Relaxed structures from a DFT study of P on Al's site in YAl3N4 (Cm)

They can include metastable forms and reference structures, such as a clean host or a free molecule. Learned potentials proposed many of the starting structures, and made any amorphous part.

A periodic cell (Al26N36PY9, charge -2), relaxed in r2SCAN:
72
Lattice="0 -9.8123 0 9.1326 0 5.0285 -8.6343 -4.9061 5.0669" pbc="T T T"
Y 0.021 -9.791 0.046
N 0.21 -8.057 1.288
N 0.139 -1.727 1.251
N 0.133 -4.945 1.363
Al 1.947 -7.958 1.941
Al 1.853 -1.68 1.993
Al 1.803 -5.101 2.225
Al -1.307 -8.082 2.349
Al -1.406 -1.688 2.297
Al -1.363 -4.874 2.457
N -1.136 -9.8 3.111
N -1.339 -3.193 3.447
N 4.647 -1.636 3.446
N 4.604 -8.217 3.502
N 1.833 -6.929 3.514
N -1.211 -6.516 3.464
N 4.666 -4.907 3.479
N 1.203 -1.611 3.833
N -4.593 -3.317 3.939
N -4.474 -9.804 3.965
N 7.184 -9.803 4.017
N -4.576 -6.529 3.998
N 7.065 -6.596 4.091
N 1.151 -4.556 4.056
N 7.081 -3.214 4.082
P 0.241 -10.007 4.229
Al -5.4 -11.439 4.445
Al 0.392 -6.252 4.436
Al 6.212 -8.198 4.545
Al -5.496 -4.915 4.479
Al 6.249 -4.912 4.538
Al 0.249 -3.082 4.536
Al 6.245 -1.607 4.511
Al -5.414 -8.202 4.568
Y 2.834 -8.266 4.917
Y -2.444 -9.863 5.012
Y 3.088 -5.044 4.991
Y 3.112 -1.692 5.047
Y -2.762 -13.071 5.135
Y -2.669 -6.573 5.111
N -5.646 -11.395 6.313
N 3.345 -3.361 6.344
N 3.31 -9.859 6.383
N -2.542 -8.25 6.427
N 3.353 -6.692 6.355
N -2.57 -11.419 6.471
N 6.037 -8.185 6.545
N -5.834 -4.878 6.506
N -2.574 -4.921 6.456
N 6.001 -4.929 6.543
N 5.952 -1.634 6.486
N 0.065 -13.009 6.624
N -5.771 -8.185 6.551
N 0.11 -6.538 6.579
Al 5.025 -9.791 7.117
Al 5.035 -6.59 7.131
Al 5.033 -3.313 7.115
Al -0.872 -4.881 7.217
Al -0.921 -11.394 7.321
Al -0.905 -8.208 7.326
Al -4.095 -11.442 7.541
N 0.088 -9.798 7.477
Al -4.058 -8.214 7.533
Al 1.94 -6.589 7.545
Al -4.094 -4.912 7.545
Al 1.916 -3.288 7.516
Al 1.94 -9.829 7.65
N 2.149 -11.517 8.514
N 2.012 -4.934 8.498
N 2.164 -8.162 8.579
Y 0.494 -11.381 9.948
Y 0.505 -8.278 9.993

A periodic cell (Al53N72PY18, charge +2), relaxed in r2SCAN:
144
Lattice="-6.4205 -3.2708 -10.0826 -5.9223 -11.4476 0.0128 -11.8446 6.5415 0.0256" pbc="T T T"
Y -18.243 -6.544 -10.051
Y -18.185 -3.291 -10.022
N -12.192 -6.545 -8.77
N -12.213 -3.293 -8.759
N -12.196 -13.064 -8.718
N -12.202 -9.796 -8.73
N -18.152 -8.179 -8.693
N -18.129 -4.93 -8.677
N -18.129 -1.609 -8.712
N -12.222 0.005 -8.732
N -18.128 1.611 -8.736
N -15.46 -9.805 -8.624
N -21.388 -8.177 -8.596
N -9.511 -8.204 -8.558
N -15.451 -6.548 -8.636
N -9.502 -4.884 -8.562
N -15.473 -3.271 -8.633
N -9.532 -1.636 -8.602
N -15.465 0.027 -8.578
N -21.384 -4.935 -8.545
Al -10.511 -9.842 -7.962
Al -16.431 -8.173 -7.982
Al -22.338 -6.577 -7.996
Al -10.51 -6.556 -7.99
Al -16.407 -4.918 -7.967
Al -10.534 -3.262 -7.982
Al -16.416 -1.608 -7.972
Al -10.519 0.016 -7.999
Al -16.42 1.666 -8.029
Al -7.777 -1.592 -7.67
Al -13.698 -9.806 -7.635
Al -19.615 -8.173 -7.571
Al -13.674 -6.55 -7.639
Al -19.604 -4.906 -7.568
Al -7.748 -4.942 -7.645
Al -13.698 -3.283 -7.642
Al -19.585 -1.638 -7.572
Al -13.689 0.001 -7.603
N -13.564 -4.914 -6.658
N -7.512 -3.266 -6.678
N -13.568 -1.654 -6.652
N -13.579 -11.456 -6.628
N -13.57 -8.188 -6.64
N -19.539 -6.535 -6.559
N -7.641 -6.524 -6.618
N -19.459 -3.258 -6.593
N -13.634 1.633 -6.586
N -11.061 -9.883 -6.099
N -17.015 -8.172 -6.111
N -11.099 -6.571 -6.148
N -16.972 -4.893 -6.098
N -5.297 -4.685 -6.098
N -11.044 -3.279 -6.123
N -5.289 -1.855 -6.083
N -16.97 -1.566 -6.092
N -11.114 0.009 -6.147
P -6.146 -3.268 -5.686
Al -12.018 -11.455 -5.562
Al -11.967 -8.209 -5.604
Al -17.876 -6.522 -5.585
Al -6.08 -6.536 -5.565
Al -11.955 -4.912 -5.619
Al -17.845 -3.251 -5.574
Al -11.954 -1.651 -5.619
Al -11.982 1.638 -5.609
Y -9.194 -6.578 -5.051
Y -9.206 0.032 -5.062
Y -9.115 -9.832 -5.011
Y -15.078 -8.177 -5.03
Y -15.034 -4.903 -5.018
Y -9.075 -3.274 -5.048
Y -3.305 -1.664 -5.008
Y -15.022 -1.612 -5.005
Y -15.158 1.671 -4.99
N -6.62 -3.273 -4.072
N -8.95 -11.482 -3.672
N -8.97 -8.185 -3.682
N -14.884 -6.553 -3.68
N -9.051 -4.933 -3.729
N -14.902 -3.259 -3.678
N -9.053 -1.613 -3.737
N -14.879 0.046 -3.662
N -8.956 1.638 -3.694
N -14.717 3.27 -3.693
N -12.215 -8.189 -3.568
N -6.289 -6.517 -3.573
N -12.255 -4.912 -3.579
N -12.259 -1.633 -3.578
N -6.29 -0.028 -3.579
N -12.162 1.617 -3.555
N -18.085 -6.518 -3.535
N -18.146 -3.257 -3.54
Al -7.335 -1.609 -3.056
Al -7.333 -4.932 -3.05
Al -7.265 1.643 -2.953
Al -13.009 3.272 -3.012
Al -7.271 -8.175 -2.943
Al -13.189 -6.553 -2.944
Al -19.084 -4.906 -2.912
Al -13.198 -3.274 -2.937
Al -13.169 0.005 -2.918
Al -10.46 -8.178 -2.577
Al -16.342 -6.529 -2.557
Al -10.508 -4.908 -2.601
Al -16.374 -3.26 -2.569
Al -10.505 -1.639 -2.603
Al -4.505 -0.005 -2.568
Al -10.42 1.62 -2.567
Al -16.346 0.008 -2.54
Al -3.733 -3.274 -2.136
N -10.33 -9.817 -1.588
N -10.355 -6.538 -1.602
N -16.241 -4.894 -1.585
N -10.362 -3.272 -1.619
N -16.236 -1.626 -1.571
N -10.332 -0.017 -1.603
N -10.363 3.269 -1.579
N -4.313 -4.936 -1.533
N -4.311 -1.607 -1.541
N -7.832 -4.885 -1.166
N -7.83 -1.661 -1.172
N -7.834 -8.155 -1.078
N -13.771 -6.553 -1.07
N -13.747 -3.283 -1.062
N -1.871 0.045 -1.063
N -7.849 1.634 -1.086
N -13.888 3.272 -1.081
N -13.702 -0.04 -1.02
Al -8.72 -9.783 -0.561
Al -8.736 -6.524 -0.597
Al -14.631 -4.908 -0.572
Al -8.739 -3.273 -0.619
Al -8.717 -0.015 -0.6
Al -8.737 3.271 -0.561
Al -14.624 -1.663 -0.539
Al -2.765 -1.508 -0.439
Al -14.607 1.507 -0.399
Y -5.926 -1.642 -0.051
Y -5.903 -8.159 0
Y -11.845 -6.534 0.021
Y -17.711 -4.891 0.035
Y -5.926 -4.912 -0.039
Y -5.924 1.636 0.002
Y -11.905 3.257 -0.011

A periodic cell (Al53N72PY18), relaxed in r2SCAN:
144
Lattice="-6.4205 -3.2708 -10.0826 -5.9223 -11.4476 0.0128 -11.8446 6.5415 0.0256" pbc="T T T"
Y -18.278 -6.552 -10.051
Y -18.22 -3.3 -10.039
N -12.175 -13.003 -8.851
N -12.208 -9.766 -8.765
N -12.193 -6.543 -8.758
N -12.187 -3.314 -8.755
N -18.09 1.581 -8.831
N -21.369 -8.173 -8.667
N -18.14 -8.188 -8.698
N -18.126 -4.933 -8.684
N -18.12 -1.637 -8.708
N -9.554 -1.629 -8.674
N -12.21 -0.005 -8.735
N -15.482 -9.831 -8.583
N -9.496 -8.192 -8.593
N -15.465 -6.544 -8.557
N -21.356 -4.905 -8.611
N -9.508 -4.93 -8.639
N -15.475 -3.248 -8.57
N -15.434 0.004 -8.617
Al -22.32 -6.539 -8.094
Al -16.391 1.645 -8.099
Al -10.509 -9.816 -8.018
Al -16.434 -8.18 -7.959
Al -10.495 -6.565 -8.013
Al -16.422 -4.91 -7.952
Al -10.486 -3.298 -8.017
Al -16.42 -1.612 -7.967
Al -10.514 0.005 -7.985
Al -7.756 -4.978 -7.79
Al -7.78 -1.563 -7.816
Al -13.687 -9.807 -7.653
Al -19.615 -8.179 -7.592
Al -13.661 -6.547 -7.628
Al -19.607 -4.903 -7.584
Al -13.669 -3.287 -7.644
Al -19.598 -1.63 -7.603
Al -13.673 -0.012 -7.612
N -7.526 -3.263 -7
N -13.581 -11.48 -6.673
N -7.637 -6.502 -6.655
N -13.554 -8.192 -6.641
N -19.54 -6.545 -6.581
N -13.514 -4.907 -6.643
N -19.464 -3.255 -6.61
N -13.515 -1.663 -6.646
N -13.611 1.629 -6.604
N -5.238 -1.81 -6.277
N -17.08 1.824 -6.241
N -11.069 -9.891 -6.141
N -17.013 -8.175 -6.098
N -11.048 -6.574 -6.142
N -16.991 -4.894 -6.087
N -10.93 -3.284 -6.118
N -16.972 -1.556 -6.092
N -11.065 0.004 -6.12
P -6.169 -3.261 -5.937
Al -12.002 -11.49 -5.618
Al -11.945 -8.208 -5.621
Al -17.896 -6.537 -5.571
Al -6.067 -6.497 -5.601
Al -11.896 -4.904 -5.618
Al -17.857 -3.243 -5.58
Al -11.897 -1.666 -5.612
Al -11.973 1.632 -5.592
Y -15.028 -4.914 -5.051
Y -8.891 -3.275 -5.113
Y -9.136 -9.806 -5.048
Y -15.062 -8.201 -5.04
Y -9.14 -6.507 -5.031
Y -3.332 -1.667 -5.049
Y -15.011 -1.625 -5.037
Y -9.136 -0.041 -5.033
Y -15.163 1.667 -5.029
N -8.967 -11.465 -3.732
N -8.975 -8.157 -3.713
N -14.878 -6.555 -3.712
N -8.957 -4.854 -3.691
N -14.878 -3.276 -3.711
N -8.955 -1.696 -3.692
N -14.871 0.031 -3.711
N -8.957 1.602 -3.71
N -14.933 3.269 -3.657
N -12.223 -8.204 -3.595
N -18.15 -6.547 -3.551
N -6.295 -6.489 -3.568
N -12.209 -4.914 -3.591
N -18.151 -3.251 -3.566
N -12.213 -1.641 -3.587
N -6.297 -0.061 -3.587
N -12.221 1.643 -3.57
Al -7.275 -8.152 -2.971
Al -13.171 -6.553 -2.971
Al -19.107 -4.908 -2.952
Al -13.17 -3.277 -2.965
Al -7.255 1.604 -2.963
Al -13.164 0.005 -2.949
Al -13.208 3.268 -2.949
Al -7.311 -4.858 -2.805
Al -7.304 -1.693 -2.809
N -6.319 -3.28 -2.682
Al -10.468 -8.178 -2.604
Al -16.366 -6.548 -2.604
Al -10.447 -4.888 -2.581
Al -16.365 -3.27 -2.607
Al -10.444 -1.655 -2.579
Al -16.33 0.012 -2.567
Al -4.505 -0.012 -2.594
Al -10.45 1.627 -2.607
Al -4.489 -3.279 -2.41
N -10.33 -9.811 -1.633
N -10.375 -6.556 -1.614
N -16.245 -4.91 -1.636
N -10.362 -3.27 -1.57
N -16.213 -1.644 -1.632
N -4.306 -1.567 -1.553
N -10.348 0.015 -1.609
N -10.291 3.266 -1.645
N -4.301 -4.987 -1.533
N -7.854 -8.167 -1.103
N -13.749 -6.544 -1.105
N -13.749 -3.283 -1.104
N -13.697 -0.032 -1.073
N -1.875 0.027 -1.119
N -7.812 1.632 -1.084
N -13.748 3.261 -1.069
N -7.966 -4.961 -0.979
N -7.95 -1.582 -0.976
Al -8.716 -9.807 -0.614
Al -14.635 -4.911 -0.619
Al -14.618 -1.644 -0.59
Al -2.749 -1.613 -0.563
Al -8.696 3.268 -0.607
Al -8.783 -6.571 -0.534
Al -8.766 -3.269 -0.509
Al -8.753 0.036 -0.531
Al -14.592 1.593 -0.506
Y -5.895 -8.095 -0.088
Y -5.946 -4.86 -0.083
Y -5.929 -1.668 -0.079
Y -11.796 3.209 -0.06
Y -11.85 -6.543 0.015
Y -17.725 -4.894 -0.018
Y -5.876 1.617 0.003

A periodic cell (Al53N72PY18, charge -2), relaxed in r2SCAN:
144
Lattice="-6.4205 -3.2708 -10.0826 -5.9223 -11.4476 0.0128 -11.8446 6.5415 0.0256" pbc="T T T"
Y -18.252 -6.535 -10.041
Y -12.224 -4.904 -10.044
Y -18.198 -3.289 -10.041
Y -12.175 -1.644 -9.988
N -12.23 -13.016 -8.819
N -12.239 -9.771 -8.778
N -9.612 -5.096 -8.783
N -9.649 -1.441 -8.83
N -18.135 1.618 -8.778
N -18.155 -8.162 -8.678
N -12.246 -6.598 -8.74
N -18.129 -4.915 -8.669
N -18.121 -1.653 -8.688
N -12.266 0.059 -8.707
N -15.506 -9.777 -8.587
N -21.387 -8.171 -8.633
N -9.515 -8.234 -8.598
N -21.373 -4.907 -8.621
N -12.07 -3.289 -8.639
N -15.458 -0.002 -8.613
N -15.478 -6.526 -8.539
N -15.444 -3.247 -8.543
Al -22.358 -6.523 -8.069
Al -16.421 1.636 -8.059
Al -10.534 -9.823 -8.03
Al -10.527 -6.614 -8.031
Al -16.415 -1.63 -7.951
Al -10.544 0.066 -7.995
Al -16.444 -8.155 -7.937
Al -16.419 -4.895 -7.932
Al -10.233 -3.287 -7.9
Al -7.902 -1.567 -7.852
Al -7.881 -4.955 -7.831
Al -13.714 -9.797 -7.651
Al -19.629 -8.17 -7.565
Al -13.685 -6.545 -7.601
Al -19.62 -4.911 -7.57
Al -13.603 -3.271 -7.599
Al -19.619 -1.64 -7.601
Al -13.704 0.015 -7.575
N -8.348 -3.256 -7.312
N -13.625 -11.472 -6.686
N -7.67 -6.504 -6.679
N -13.588 -8.189 -6.618
N -19.534 -6.54 -6.555
N -13.508 -4.903 -6.614
N -19.48 -3.263 -6.598
N -13.51 -1.64 -6.609
N -13.616 1.649 -6.56
N -5.175 -1.651 -6.309
N -17.014 1.652 -6.26
N -11.105 -9.86 -6.162
N -17.006 -8.17 -6.076
N -11.069 -6.571 -6.146
N -16.987 -4.894 -6.071
N -16.986 -1.592 -6.089
N -11.062 0.016 -6.112
N -10.913 -3.273 -5.999
Al -12.003 -11.493 -5.675
Al -6.063 -6.501 -5.657
Al -11.962 -8.194 -5.621
Al -11.872 -4.869 -5.592
Al -17.871 -3.251 -5.57
Al -11.87 -1.677 -5.579
Al -11.97 1.634 -5.565
Al -17.894 -6.534 -5.547
P -5.636 -3.264 -5.517
Y -9.177 -9.825 -5.061
Y -9.157 -6.499 -5.054
Y -8.682 -3.263 -5.128
Y -15.065 -8.208 -4.996
Y -15.025 -4.9 -5.03
Y -3.329 -1.731 -4.998
Y -15.03 -1.608 -5.025
Y -9.131 -0.048 -5.01
Y -15.169 1.725 -4.962
N -8.954 -11.468 -3.74
N -8.973 -8.162 -3.744
N -14.858 -6.541 -3.692
N -8.947 -4.864 -3.703
N -14.868 -3.26 -3.688
N -8.909 -1.687 -3.66
N -14.855 0.029 -3.69
N -8.911 1.594 -3.676
N -12.219 -8.19 -3.593
N -6.284 -6.501 -3.568
N -18.138 -3.256 -3.554
N -6.279 -0.058 -3.59
N -18.088 -6.535 -3.521
N -12.206 -4.91 -3.55
N -12.194 -1.628 -3.539
N -12.149 1.623 -3.536
N -14.783 3.266 -3.54
Al -7.272 -8.146 -2.994
Al -13.157 -6.543 -2.945
Al -19.108 -4.914 -2.947
Al -13.16 -3.267 -2.94
Al -13.151 0.007 -2.933
Al -7.208 1.598 -2.924
Al -13.1 3.257 -2.893
Al -7.325 -4.895 -2.8
Al -7.267 -1.679 -2.754
N -6.344 -3.315 -2.709
Al -10.464 -8.17 -2.622
Al -16.332 -6.536 -2.57
Al -10.423 -4.873 -2.587
Al -16.36 -3.269 -2.584
Al -10.407 -1.66 -2.571
Al -16.32 0.01 -2.559
Al -4.503 -0.014 -2.613
Al -10.399 1.608 -2.571
Al -4.487 -3.286 -2.462
N -10.345 -9.805 -1.676
N -10.371 -6.553 -1.619
N -16.242 -4.9 -1.593
N -16.209 -1.641 -1.61
N -4.325 -1.584 -1.601
N -10.28 0.001 -1.567
N -10.253 3.259 -1.624
N -4.284 -4.977 -1.537
N -10.321 -3.263 -1.549
N -7.846 -8.147 -1.143
N -13.749 -6.537 -1.076
N -13.739 -3.28 -1.072
N -13.683 -0.034 -1.057
N -1.905 0.025 -1.124
N -7.97 -4.965 -0.973
N -7.733 1.633 -1.028
N -13.66 3.241 -1.019
N -7.851 -1.581 -0.908
Al -8.736 -9.773 -0.647
Al -14.64 -4.904 -0.572
Al -2.76 -1.667 -0.598
Al -14.614 -1.637 -0.567
Al -8.657 3.253 -0.572
Al -8.787 -6.571 -0.533
Al -8.723 -3.254 -0.485
Al -8.684 0.034 -0.485
Al -14.569 1.603 -0.506
Y -5.915 -8.118 -0.08
Y -5.948 -4.867 -0.108
Y -11.842 -6.513 0.018
Y -17.772 -4.893 0.008
Y -11.735 3.23 0.005

A periodic cell (Al53N72PY18, charge -4), relaxed in r2SCAN:
144
Lattice="-6.4205 -3.2708 -10.0826 -5.9223 -11.4476 0.0128 -11.8446 6.5415 0.0256" pbc="T T T"
Y -12.243 -4.896 -10.036
Y -6.402 -3.289 -10.019
Y -12.215 -1.643 -9.988
N -12.23 -13.028 -8.767
N -12.261 -9.768 -8.799
N -9.624 -5.107 -8.775
N -9.65 -1.444 -8.798
N -15.415 -0.072 -8.797
N -18.169 -8.176 -8.713
N -12.266 -6.597 -8.747
N -21.383 -4.885 -8.685
N -18.156 -4.919 -8.697
N -18.152 -1.666 -8.695
N -12.275 0.053 -8.697
N -18.119 1.58 -8.676
N -15.52 -9.784 -8.59
N -21.404 -8.196 -8.621
N -9.533 -8.23 -8.596
N -15.498 -6.53 -8.571
N -15.465 -3.267 -8.574
N -12.085 -3.282 -8.631
Al -22.337 -6.484 -8.05
Al -10.56 -9.799 -8.03
Al -16.461 -8.169 -7.964
Al -10.549 -6.609 -8.035
Al -16.446 -4.914 -7.958
Al -10.558 0.06 -7.983
Al -16.379 1.46 -8.021
Al -10.242 -3.277 -7.869
Al -16.449 -1.631 -7.922
Al -7.894 -4.991 -7.796
Al -7.901 -1.564 -7.81
Al -13.725 -9.775 -7.655
Al -19.65 -8.189 -7.589
Al -13.717 -6.524 -7.623
Al -19.668 -4.947 -7.612
Al -13.639 -3.26 -7.611
Al -19.644 -1.697 -7.598
Al -13.76 0.014 -7.597
N -8.357 -3.275 -7.309
N -13.637 -11.424 -6.685
N -7.68 -6.572 -6.662
N -13.629 -8.149 -6.631
N -19.528 -6.57 -6.609
N -13.532 -4.89 -6.627
N -19.566 -3.347 -6.596
N -13.556 -1.64 -6.614
N -13.626 1.654 -6.575
N -16.499 0.63 -6.403
N -10.886 -12.654 -6.32
N -11.154 -9.708 -6.176
N -11.088 -6.513 -6.154
N -17.017 -8.205 -6.103
N -17.008 -5.004 -6.097
N -17.076 -1.926 -6.091
N -11.074 0.014 -6.107
N -10.917 -3.239 -5.994
Al -17.887 -0.228 -5.665
Al -12.009 -11.358 -5.641
Al -11.999 -8.111 -5.63
Al -17.908 -6.59 -5.588
Al -11.882 -4.824 -5.603
Al -17.947 -3.43 -5.556
Al -11.901 -1.664 -5.578
Al -11.998 1.621 -5.581
P -5.702 -2.594 -5.304
Y -9.253 -9.845 -5.058
Y -9.172 -6.508 -5.056
Y -15.058 -4.812 -5.056
Y -8.543 -3.235 -5.103
Y -15.149 -1.463 -5.098
Y -15.3 1.776 -5.06
Y -15.094 -8.15 -5.003
Y -9.137 -0.036 -5.019
Y -3.245 -1.668 -4.948
N -8.947 -11.416 -3.661
N -8.994 -8.174 -3.742
N -14.894 -6.459 -3.715
N -8.961 -4.871 -3.717
N -14.899 -3.156 -3.724
N -8.907 -1.665 -3.663
N -14.869 0.123 -3.692
N -8.933 1.636 -3.708
N -12.243 -8.124 -3.593
N -12.224 -4.86 -3.564
N -6.277 0.08 -3.56
N -6.301 -6.578 -3.549
N -18.13 -6.546 -3.537
N -18.158 -3.304 -3.52
N -12.197 -1.596 -3.538
N -12.153 1.636 -3.546
N -14.826 3.265 -3.527
Al -7.292 -8.189 -2.983
Al -13.185 -6.482 -2.972
Al -13.2 -3.211 -2.971
Al -13.18 0.045 -2.957
Al -19.106 -4.911 -2.887
Al -7.2 -1.675 -2.856
Al -7.231 1.65 -2.945
Al -13.143 3.242 -2.896
Al -7.345 -4.968 -2.806
N -6.384 -3.397 -2.746
Al -10.478 -8.156 -2.61
Al -16.367 -6.507 -2.583
Al -10.436 -4.853 -2.603
Al -16.367 -3.244 -2.59
Al -10.409 -1.639 -2.595
Al -16.322 0.033 -2.555
Al -4.531 0.016 -2.594
Al -10.419 1.633 -2.597
Al -4.525 -3.261 -2.513
N -10.275 3.285 -1.656
N -10.344 -9.78 -1.634
N -10.381 -6.536 -1.619
N -16.273 -4.879 -1.578
N -10.323 -3.243 -1.571
N -16.221 -1.62 -1.605
N -4.356 -1.573 -1.589
N -10.277 0.024 -1.591
N -4.298 -4.95 -1.526
N -7.851 -8.157 -1.123
N -13.762 -6.509 -1.117
N -13.758 -3.267 -1.09
N -13.685 -0.015 -1.067
N -1.886 0.014 -1.057
N -7.737 1.638 -1.08
N -7.994 -4.979 -0.978
N -7.828 -1.582 -0.958
N -13.654 3.246 -1.004
Al -8.736 -9.777 -0.609
Al -14.656 -4.896 -0.572
Al -2.772 -1.668 -0.587
Al -14.625 -1.616 -0.575
Al -8.659 3.25 -0.628
Al -8.8 -6.578 -0.523
Al -8.72 -3.245 -0.531
Al -8.68 0.033 -0.526
Al -14.581 1.614 -0.503
Y -5.912 -8.143 -0.063
Y -5.969 -4.858 -0.129
Y -11.869 -6.537 0.005
Y -11.841 -3.272 0.013
Y -11.775 -0.02 0.017
Y -11.717 3.236 0.02

A periodic cell (Al53N72PY18, charge -3, atomic moments summing to 0.6 μB), relaxed in r2SCAN:
144
Lattice="-6.4205 -3.2708 -10.0826 -5.9223 -11.4476 0.0128 -11.8446 6.5415 0.0256" pbc="T T T"
Y -12.219 -4.885 -9.983
Y -6.401 -3.285 -10.014
Y -12.209 -1.647 -9.983
N -12.248 -9.798 -8.756
N -9.63 -5.104 -8.773
N -9.636 -1.442 -8.794
N -15.419 -0.078 -8.758
N -12.216 -13.035 -8.733
N -18.153 -8.172 -8.708
N -12.255 -6.596 -8.714
N -21.371 -4.885 -8.662
N -18.138 -4.918 -8.698
N -18.147 -1.671 -8.705
N -12.264 0.054 -8.705
N -18.124 1.581 -8.684
N -15.502 -9.774 -8.594
N -21.396 -8.186 -8.609
N -9.538 -8.23 -8.596
N -15.479 -6.532 -8.565
N -15.447 -3.276 -8.573
N -12.073 -3.264 -8.601
Al -10.54 -9.804 -8.008
Al -16.447 -8.165 -7.958
Al -10.536 -6.608 -8.01
Al -22.317 -6.478 -8.045
Al -16.43 -4.916 -7.955
Al -10.548 0.064 -7.988
Al -16.387 1.474 -8.007
Al -10.236 -3.273 -7.856
Al -16.441 -1.659 -7.943
Al -7.899 -4.997 -7.798
Al -7.902 -1.57 -7.8
Al -13.729 -9.78 -7.636
Al -19.636 -8.191 -7.591
Al -13.708 -6.524 -7.597
Al -19.641 -4.939 -7.609
Al -13.632 -3.257 -7.59
Al -19.638 -1.696 -7.603
Al -13.74 0.012 -7.597
N -8.355 -3.284 -7.296
N -13.633 -11.432 -6.662
N -7.689 -6.578 -6.666
N -13.617 -8.156 -6.613
N -19.508 -6.566 -6.604
N -13.523 -4.888 -6.61
N -19.548 -3.341 -6.597
N -13.551 -1.633 -6.6
N -13.607 1.652 -6.582
N -10.908 -12.652 -6.273
N -16.57 0.76 -6.349
N -11.126 -9.704 -6.15
N -17.001 -8.202 -6.097
N -11.079 -6.51 -6.132
N -16.991 -4.993 -6.095
N -17.059 -1.894 -6.107
N -11.073 0.016 -6.112
N -10.905 -3.234 -5.972
Al -17.891 -0.213 -5.66
Al -12.015 -11.31 -5.633
Al -11.986 -8.107 -5.611
Al -17.884 -6.584 -5.582
Al -11.875 -4.822 -5.584
Al -17.924 -3.411 -5.563
P -5.651 -2.709 -5.593
Al -11.899 -1.659 -5.569
Al -11.985 1.624 -5.582
Y -8.575 -3.24 -5.089
Y -15.142 -1.463 -5.082
Y -9.215 -9.83 -5.038
Y -15.084 -8.154 -4.985
Y -9.159 -6.503 -5.042
Y -15.047 -4.815 -5.037
Y -3.211 -1.667 -4.974
Y -9.153 -0.029 -5.011
Y -15.245 1.769 -5.048
N -8.945 -11.43 -3.663
N -8.981 -8.166 -3.726
N -14.887 -6.463 -3.698
N -8.943 -4.862 -3.705
N -14.897 -3.151 -3.715
N -8.905 -1.656 -3.657
N -14.869 0.118 -3.669
N -8.924 1.63 -3.692
N -12.233 -8.135 -3.578
N -6.295 -6.565 -3.553
N -6.27 0.024 -3.58
N -18.132 -6.546 -3.533
N -12.217 -4.86 -3.549
N -18.153 -3.295 -3.525
N -12.191 -1.593 -3.526
N -12.159 1.641 -3.54
N -14.85 3.296 -3.525
Al -7.277 -8.174 -2.975
Al -13.18 -6.486 -2.956
N -6.349 -3.322 -2.962
Al -13.196 -3.208 -2.962
Al -19.1 -4.908 -2.885
Al -13.178 0.044 -2.946
Al -7.221 1.635 -2.938
Al -13.155 3.249 -2.893
Al -7.299 -4.932 -2.834
Al -7.235 -1.651 -2.805
Al -10.467 -8.15 -2.601
Al -16.362 -6.51 -2.57
Al -10.426 -4.846 -2.598
Al -16.365 -3.241 -2.58
Al -10.409 -1.64 -2.586
Al -16.334 0.035 -2.551
Al -4.519 0.011 -2.583
Al -10.412 1.632 -2.584
Al -4.521 -3.264 -2.483
N -10.341 -9.781 -1.635
N -10.352 -6.523 -1.617
N -16.269 -4.878 -1.57
N -10.306 -3.242 -1.559
N -16.23 -1.615 -1.59
N -4.369 -1.576 -1.574
N -10.266 0.018 -1.582
N -10.269 3.281 -1.64
N -4.331 -4.936 -1.52
N -7.838 -8.148 -1.117
N -13.755 -6.514 -1.098
N -13.757 -3.26 -1.083
N -13.7 -0.007 -1.059
N -1.886 0.018 -1.056
N -7.729 1.627 -1.072
N -7.926 -4.947 -0.998
N -13.67 3.246 -1.007
N -7.8 -1.592 -0.945
Al -8.731 -9.769 -0.609
Al -14.649 -4.894 -0.564
Al -2.773 -1.664 -0.583
Al -14.627 -1.615 -0.569
Al -8.653 3.245 -0.606
Al -8.768 -6.553 -0.539
Al -8.707 -3.244 -0.511
Al -8.671 0.026 -0.512
Al -14.592 1.617 -0.501
Y -5.946 -4.888 -0.051
Y -5.91 -8.156 -0.04
Y -11.848 -6.528 0.004
Y -11.837 -3.272 0.016
Y -11.783 -0.022 0.011
Y -11.729 3.238 0.016
